Relaxed structures from a DFT study of the reaction H* + H* → H2(g) (recombinative desorption) at a threefold atom at the trench's edge and the dimer atom that it bears (Ga-H and As-H) on otherwise clean GaAs(001)-β2(2×4)

They can include metastable forms and reference structures, such as a clean host or a free molecule. Learned potentials proposed many of the starting structures, and made any amorphous part.

A slab (As56Ga44H26), relaxed in r2SCAN+rVV10 with the first 56 atoms held:
126
Lattice="15.9741 0 0 0 15.9741 0 0 0 22.5" pbc="T T F"
H 0.833 0 6
H 3.16 0 6
H 7.154 0 6
H 8.82 0 6
H 11.147 0 6
H 15.141 0 6
H 3.16 3.994 6
H 4.827 3.994 6
H 7.154 3.994 6
H 11.147 3.994 6
H 12.814 3.994 6
H 15.141 3.994 6
H 0.833 7.987 6
H 3.16 7.987 6
H 7.154 7.987 6
H 8.82 7.987 6
H 11.147 7.987 6
H 15.141 7.987 6
H 3.16 11.981 6
H 4.827 11.981 6
H 7.154 11.981 6
H 11.147 11.981 6
H 12.814 11.981 6
H 15.141 11.981 6
As 1.997 0 6.994
As 5.99 0 6.994
As 9.984 0 6.994
As 13.977 0 6.994
As 1.997 3.994 6.994
As 5.99 3.994 6.994
As 9.984 3.994 6.994
As 13.977 3.994 6.994
As 1.997 7.987 6.994
As 5.99 7.987 6.994
As 9.984 7.987 6.994
As 13.977 7.987 6.994
As 1.997 11.981 6.994
As 5.99 11.981 6.994
As 9.984 11.981 6.994
As 13.977 11.981 6.994
Ga 1.997 1.997 8.406
Ga 5.99 1.997 8.406
Ga 9.984 1.997 8.406
Ga 13.977 1.997 8.406
Ga 1.997 5.99 8.406
Ga 5.99 5.99 8.406
Ga 9.984 5.99 8.406
Ga 13.977 5.99 8.406
Ga 1.997 9.984 8.406
Ga 5.99 9.984 8.406
Ga 9.984 9.984 8.406
Ga 13.977 9.984 8.406
Ga 1.997 13.977 8.406
Ga 5.99 13.977 8.406
Ga 9.984 13.977 8.406
Ga 13.977 13.977 8.406
As 4.013 2.006 9.806
As 11.973 1.963 9.758
As 0.047 2.077 9.758
As 8.005 2.089 9.81
As 8.003 5.906 9.803
As 4.013 5.979 9.808
As 4.013 10.002 9.804
As 8.008 10.042 9.815
As 11.974 9.95 9.757
As 0.048 10.062 9.757
As 8.004 13.895 9.807
As 4.014 13.968 9.81
As 12.047 5.989 9.913
As 15.955 5.952 9.896
As 15.957 13.941 9.897
As 12.049 13.978 9.902
Ga 8.06 0.005 11.067
Ga 4.066 7.993 11.143
Ga 8.086 7.959 11.095
Ga 4.076 0.001 11.157
Ga 12.333 0.072 11.225
Ga 15.78 0.107 11.16
Ga 12.3 8.072 11.244
Ga 15.768 8.091 11.158
Ga 12.165 3.874 11.293
Ga 15.9 3.92 11.348
Ga 4.091 3.989 11.282
Ga 12.21 11.876 11.262
Ga 15.913 11.909 11.345
Ga 4.098 11.984 11.288
Ga 8.054 11.97 11.341
Ga 8.074 4.01 11.36
As 10.151 -0.001 12.416
As 1.941 8.008 12.444
As 6.079 7.998 12.448
As 1.948 0.015 12.451
As 6.09 0.002 12.46
As 10.148 7.944 12.451
As 14.075 0.73 12.817
As 14.028 3.271 12.817
As 2.081 3.987 12.758
As 6.059 3.973 12.828
As 10.074 3.999 12.773
As 14.071 8.721 12.817
As 14.036 11.261 12.812
As 2.087 11.985 12.758
As 6.064 11.987 12.839
As 10.09 11.981 12.766
Ga 2.683 1.851 13.823
Ga 9.496 1.856 13.799
Ga 2.63 6.142 13.796
Ga 2.669 9.847 13.814
Ga 9.51 9.837 13.785
Ga 2.67 14.135 13.805
Ga 9.468 14.126 13.797
Ga 5.931 6.167 14.027
Ga 6.082 1.784 14.111
Ga 10.16 6.116 14.09
Ga 6.049 9.791 14.084
Ga 6.077 14.186 14.1
H 11.367 6.131 15.061
As 8.039 6.827 15.197
As 4.136 1.247 15.615
As 8.043 1.256 15.604
As 4.087 6.734 15.599
As 4.121 9.244 15.608
As 8.026 9.282 15.586
As 4.128 14.713 15.602
As 8.03 14.719 15.608
H 8.009 6.381 16.64
